Relaxed surfaces of Ga5InO8F2 (C2/m)

Miller indices refer to the conventional cell with roughly a = 12.5 Å, b = 3.1 Å, c = 18.8 Å, beta = 94.2°. A slab's termination, or an adsorbate's site, needn't be the most stable one. Unless it was free, the lattice is the bulk crystal's, which may come from another functional.

A (001) slab (4 F, 10 Ga, 2 In and 16 O atoms), relaxed in r2SCAN+rVV10:
32
Lattice="3.1447 0 0 -1.5723 6.3027 0 0 0 31.9837" pbc="T T F"
F 1.572 5.661 7.549
F 0 3.559 7.933
Ga 0 0.628 8.782
O 1.572 1.554 8.895
In 1.572 3.69 9.248
O 1.572 5.655 10.181
O 0 3.515 10.813
Ga 0 5.468 11.524
O 1.572 1.133 11.756
Ga 0 2.088 12.037
O 1.572 5.161 12.66
O 0 2.556 13.813
Ga 1.572 5.64 14.425
O 1.572 0.317 14.669
Ga 1.572 2.276 14.944
O 1.572 4.191 15.625
O 0 2.111 16.358
Ga 0 4.027 17.04
O 0 5.985 17.315
Ga 0 0.662 17.558
O 1.572 3.746 18.171
O 0 1.141 19.324
Ga 1.572 4.215 19.947
O 0 5.169 20.228
Ga 1.572 0.835 20.46
O 1.572 2.787 21.17
O 0 0.648 21.803
In 0 2.613 22.736
O 0 4.749 23.089
Ga 1.572 5.675 23.202
F 1.572 2.744 24.051
F 0 0.641 24.434

A (001) slab (8 F, 20 Ga, 4 In and 32 O atoms), relaxed in r2SCAN+rVV10 with the first 34 atoms held:
64
Lattice="3.1447 0 0 -1.5723 6.3027 0 0 0 50.4141" pbc="T T F"
O 1.572 4.197 15.608
O 0 2.106 16.376
Ga 0 4.053 17.024
O 0 6.009 17.354
Ga 0 0.691 17.648
O 1.572 3.735 18.173
O 0 1.135 19.445
Ga 1.572 4.238 19.948
O 0 5.174 20.302
Ga 1.572 0.82 20.618
O 1.572 2.821 21.192
O 0 0.682 22.013
In 0 2.751 22.717
O 0 4.828 23.191
Ga 1.572 5.726 23.518
F 1.572 2.579 24.04
F 0 0.697 24.814
F 1.572 4.726 25.6
F 0 2.844 26.375
Ga 1.572 5.999 26.896
O 1.572 0.595 27.223
In 1.572 2.671 27.697
O 1.572 4.74 28.401
O 0 2.602 29.222
Ga 0 4.602 29.796
O 1.572 0.248 30.112
Ga 0 1.184 30.466
O 1.572 4.287 30.969
O 0 1.687 32.241
Ga 1.572 4.731 32.766
O 0 5.716 33.06
Ga 1.572 1.369 33.39
O 1.572 3.317 34.039
O 0 1.225 34.806
F 1.572 5.663 7.546
F 0 3.565 7.946
Ga 0 0.626 8.779
O 1.572 1.553 8.896
In 1.572 3.685 9.26
O 1.572 5.655 10.18
O 0 3.517 10.825
Ga 0 5.472 11.523
O 1.572 1.137 11.761
Ga 0 2.09 12.049
O 1.572 5.169 12.659
O 0 2.544 13.829
Ga 1.572 5.652 14.421
O 1.572 0.314 14.681
Ga 1.572 2.263 14.964
Ga 0 3.159 35.45
O 0 5.109 35.733
Ga 1.572 6.073 35.993
O 1.572 2.878 36.585
O 0 0.254 37.755
Ga 1.572 3.333 38.365
O 0 4.286 38.653
Ga 0 6.253 38.891
O 1.572 1.905 39.589
O 1.572 6.07 40.234
In 0 1.738 41.154
O 0 3.87 41.518
Ga 1.572 4.796 41.635
F 1.572 1.858 42.469
F 1.572 6.062 42.868
